Relaxed structures from a DFT study of these cases:
- O in place of one Ni atom 0.7 Å below the Si-terminated NiSi2(111) surface
- O in place of one Ni atom 3.8 Å below the Si-terminated NiSi2(111) surface

They can include metastable forms, forms that only their symmetry keeps from distorting, and reference structures, such as a clean host or a free molecule. Many lattices were held, and may come from another functional. Learned potentials proposed many of the starting structures, and made any amorphous part.

A slab (15 Ni, 1 O and 32 Si atoms), relaxed in rev-vdW-DF2 with the first 16 atoms held:
48
Lattice="7.6835 0 0 -3.8417 6.6541 0 0 0 24.5" pbc="T T F"
Si 0 2.218 5.5
Si 3.842 2.218 5.5
Si -1.921 5.545 5.5
Si 1.921 5.545 5.5
Ni 1.921 1.109 6.284
Ni 5.763 1.109 6.284
Ni 0 4.436 6.284
Ni 3.842 4.436 6.284
Si 0 0 7.068
Si 3.842 0 7.068
Si -1.921 3.327 7.068
Si 1.921 3.327 7.068
Si 1.921 1.109 8.637
Si 5.763 1.109 8.637
Si 0 4.436 8.637
Si 3.842 4.436 8.637
Ni 7.674 0.002 9.437
Ni 1.921 3.337 9.418
Ni 5.767 3.319 9.413
Ni 0.006 6.65 9.412
Si 0.008 2.22 10.244
Si 3.841 2.214 10.21
Si -1.918 5.537 10.203
Si 1.913 5.545 10.264
Si -1.898 3.296 11.781
Si 1.923 3.329 11.78
Si -0.004 6.638 11.777
Si 3.814 6.633 11.816
Ni 3.847 2.201 12.517
Ni -1.932 5.512 12.51
Ni 0.029 2.196 12.599
Ni 1.874 5.536 12.651
Si 3.794 4.392 13.343
Si 1.976 1.08 13.359
Si 5.773 1.126 13.398
Si -0.008 4.418 13.498
Si -2.008 5.483 14.781
Si 3.934 2.186 14.952
Si 0.294 2.346 14.995
Si 1.898 5.702 15.116
Ni 6.022 1.411 15.638
Ni 3.806 4.474 15.647
Ni 2.15 0.896 15.685
Si 0.072 0.057 16.412
Si 2.127 3.128 16.433
Si -1.762 3.58 16.384
Si -0.176 5.956 16.429
O -0.669 4.551 17.285

A slab (15 Ni, 1 O and 32 Si atoms), relaxed in rev-vdW-DF2 with the first 16 atoms held:
48
Lattice="7.6835 0 0 -3.8417 6.6541 0 0 0 24.5" pbc="T T F"
Si 0 2.218 5.5
Si 3.842 2.218 5.5
Si -1.921 5.545 5.5
Si 1.921 5.545 5.5
Ni 1.921 1.109 6.284
Ni 5.763 1.109 6.284
Ni 0 4.436 6.284
Ni 3.842 4.436 6.284
Si 0 0 7.068
Si 3.842 0 7.068
Si -1.921 3.327 7.068
Si 1.921 3.327 7.068
Si 1.921 1.109 8.637
Si 5.763 1.109 8.637
Si 0 4.436 8.637
Si 3.842 4.436 8.637
Ni 3.854 0.003 9.372
Ni 7.665 0.014 9.406
Ni 1.931 3.322 9.418
Ni -1.916 3.354 9.499
Si 3.831 2.197 10.231
Si 1.911 5.544 10.233
Si 0.04 2.181 10.254
Si -1.923 5.598 10.257
Si 3.729 0.006 11.747
Si 5.851 2.97 11.775
Si 1.9 3.265 11.782
Si 3.936 6.366 11.798
Ni 0.191 1.854 12.607
Ni 3.843 2.236 12.596
Ni 1.707 5.515 12.555
O -1.366 4.277 12.722
Si 3.73 4.467 13.273
Si 2.072 0.844 13.426
Si 5.789 1.035 13.358
Si 0.149 4.16 13.441
Si 1.958 5.602 14.942
Si 0.072 2.22 14.996
Si 3.857 2.268 14.969
Si -1.851 5.738 15.06
Ni 3.932 4.545 15.549
Ni 5.792 1.154 15.67
Ni 0.038 4.521 15.665
Ni 1.967 1.262 15.9
Si -1.881 3.382 16.331
Si 2.007 3.476 16.436
Si 0.04 0.066 16.456
Si 3.899 0.08 16.463

A slab (15 Ni, 1 O and 32 Si atoms), relaxed in rev-vdW-DF2 with the first 16 atoms held:
48
Lattice="7.6835 0 0 -3.8417 6.6541 0 0 0 24.5" pbc="T T F"
Si 0 2.218 5.5
Si 3.842 2.218 5.5
Si -1.921 5.545 5.5
Si 1.921 5.545 5.5
Ni 1.921 1.109 6.284
Ni 5.763 1.109 6.284
Ni 0 4.436 6.284
Ni 3.842 4.436 6.284
Si 0 0 7.068
Si 3.842 0 7.068
Si -1.921 3.327 7.068
Si 1.921 3.327 7.068
Si 1.921 1.109 8.637
Si 5.763 1.109 8.637
Si 0 4.436 8.637
Si 3.842 4.436 8.637
Ni 7.653 0.022 9.336
Ni -1.913 3.332 9.418
Ni 1.931 3.32 9.418
Ni -0.032 6.639 9.501
Si 0.017 2.189 10.219
Si 1.933 5.544 10.217
Si 3.882 2.226 10.255
Si -1.964 5.538 10.353
Si -3.768 6.544 11.66
Si 2.03 3.29 11.772
Si -1.672 3.384 11.788
Si 3.864 0.028 11.898
Ni 0.237 1.983 12.546
Ni 4.083 2.42 12.6
Ni 1.993 5.518 12.583
Si 0.095 4.296 13.236
Si 2.205 1.115 13.319
Si 5.887 1.1 13.336
Si 3.766 4.429 13.553
O -2.545 5.399 13.661
Si 0.063 2.145 14.915
Si 3.91 2.254 15.001
Si 1.989 5.5 15.022
Si -1.969 5.503 15.268
Ni 0.004 4.386 15.545
Ni 1.992 1.09 15.644
Ni 5.819 1.078 15.67
Ni 3.816 4.378 15.992
Si 0.062 6.612 16.322
Si 0.033 0.021 16.534
Si -1.86 3.263 16.455
Si 1.867 3.268 16.45
